Relaxed point defects in Sr2MnTiO6 (P4/mbm)

Each is one defect in a periodic cell, named by the atoms that it adds and removes. Nearby atoms may have rearranged, and its site needn't be the most stable one. Unless it was free, the lattice is the bulk crystal's, which may come from another functional.

One O vacancy (Mn16O95Sr32Ti16), relaxed in r2SCAN:
159
Lattice="0 10.8865 0 10.8865 10.8865 0 0 21.7729 -15.4052" pbc="T T T"
O 0.004 21.766 -13.517
O 2.616 24.594 -13.536
O 0.1 27.109 -13.536
O 5.447 27.218 -13.518
Sr 2.767 27.261 -13.458
O 2.725 29.941 -13.517
Sr 5.451 29.944 -13.536
O 8.144 29.962 -13.509
Sr 2.72 32.646 -13.539
O 5.468 32.638 -13.509
Sr 8.158 32.651 -13.537
Sr 10.827 35.32 -13.467
Sr 5.454 35.378 -13.532
O 8.158 35.384 -13.517
Sr 8.153 38.1 -13.539
Sr 10.884 40.834 -13.532
O 1.261 17.797 -11.562
O 1.472 20.523 -11.55
O 3.971 23.043 -11.609
Ti 2.712 24.502 -11.558
O 4.19 25.755 -11.562
O 6.915 25.965 -11.55
Ti 0.008 27.206 -11.558
O 9.436 28.464 -11.609
Ti 8.165 29.937 -11.568
Ti 5.444 32.658 -11.568
O 9.422 33.916 -11.563
Ti 2.722 19.059 -11.546
O 1.253 23.241 -11.545
O 6.694 23.248 -11.548
Ti 8.157 24.492 -11.544
O 1.474 25.968 -11.485
Ti 5.451 27.216 -11.546
O 3.987 28.481 -11.543
O 6.707 28.68 -11.548
O 4.186 31.201 -11.548
O 9.64 31.188 -11.548
O 6.914 31.408 -11.526
Ti 10.885 32.65 -11.543
O 9.634 36.634 -11.545
Sr 0.006 13.613 -9.57
Sr 2.726 16.333 -9.565
Sr 0.001 19.047 -9.576
O 2.721 19.054 -9.583
Sr 5.451 19.058 -9.578
Sr 2.727 21.781 -9.581
O 5.429 21.788 -9.586
Sr 8.161 21.768 -9.574
O 2.74 24.481 -9.583
Sr 5.44 24.495 -9.576
O 8.167 24.492 -9.584
O 5.447 27.214 -9.583
Sr 8.174 27.221 -9.581
O 10.874 27.234 -9.583
O 8.181 29.923 -9.586
O 10.885 32.66 -9.584
Mn 0.001 10.886 -7.703
O 1.34 14.947 -7.703
O 4.061 14.996 -7.703
O 1.389 17.669 -7.703
O 4.113 17.72 -7.703
Mn 2.724 19.057 -7.703
O 1.338 20.391 -7.703
O 4.058 20.439 -7.703
O 6.782 20.389 -7.703
O 9.504 20.438 -7.703
Mn 5.44 21.778 -7.703
O 1.386 23.111 -7.703
O 6.83 23.111 -7.703
O 4.11 23.16 -7.703
O 9.552 23.159 -7.703
Mn 2.728 24.492 -7.703
Mn 8.166 24.494 -7.703
O 6.784 25.831 -7.703
O 9.503 25.88 -7.703
Mn 5.45 27.218 -7.703
Mn 10.885 27.222 -7.703
O 6.832 28.551 -7.703
O 9.553 28.604 -7.703
Mn 8.171 29.933 -7.703
Sr 0.006 13.613 -5.835
O 2.74 13.595 -5.822
Sr 2.726 16.333 -5.84
O 5.447 16.328 -5.822
Sr 0.001 19.047 -5.829
O 8.181 19.036 -5.819
O 2.721 19.054 -5.822
Sr 5.451 19.058 -5.827
Sr 2.727 21.781 -5.824
O 5.429 21.788 -5.819
Sr 8.161 21.768 -5.831
O 10.885 21.774 -5.822
Sr 5.44 24.495 -5.829
O 8.167 24.492 -5.822
Sr 8.174 27.221 -5.824
O 10.874 27.234 -5.822
O 1.472 9.636 -3.855
O 1.253 12.354 -3.86
O 6.694 12.361 -3.857
O 1.474 15.081 -3.92
O 6.915 15.079 -3.855
Ti 5.451 16.329 -3.859
O 3.987 17.594 -3.862
O 6.707 17.793 -3.857
Ti 2.722 19.059 -3.859
O 4.186 20.315 -3.857
O 9.64 20.301 -3.857
O 6.914 20.521 -3.88
Ti 10.885 21.764 -3.862
Ti 8.157 24.492 -3.862
O 9.634 25.747 -3.86
O 1.261 6.911 -3.843
Ti 5.444 10.885 -3.837
O 3.971 12.156 -3.797
Ti 2.712 13.615 -3.848
O 4.19 14.869 -3.843
Ti 0.008 16.32 -3.848
O 9.436 17.578 -3.796
Ti 8.165 19.051 -3.837
O 9.422 23.03 -3.842
O 0.1 5.336 -1.869
O 2.725 8.168 -1.888
Sr 5.451 8.171 -1.869
O 0.004 10.879 -1.888
Sr 2.72 10.873 -1.866
O 5.468 10.865 -1.896
Sr 8.158 10.879 -1.868
Sr 5.454 13.605 -1.873
O 8.158 13.611 -1.888
O 2.616 13.707 -1.869
O 5.447 16.332 -1.888
Sr 8.153 16.327 -1.866
Sr 2.767 16.375 -1.947
O 8.144 19.075 -1.896
Sr 10.884 19.061 -1.873
Sr 10.827 24.434 -1.939
O 1.317 1.398 0
O 3.997 4.171 0
Mn 5.429 5.453 0
O 1.45 6.718 0
O 4.135 6.856 0
Mn 2.732 8.15 0
Mn 8.153 8.177 0
O 1.334 9.496 0
O 4.055 9.542 0
O 6.778 9.499 0
O 9.497 9.565 0
Mn 5.456 10.874 0
Mn 10.877 10.892 0
O 4.183 12.201 0
O 6.844 12.218 0
O 9.527 12.248 0
Mn 2.764 13.567 0
Mn 8.172 13.598 0
O 6.775 14.942 0
O 9.563 14.924 0
Mn 10.846 16.371 0
O 6.821 17.663 0
O 9.48 17.791 0
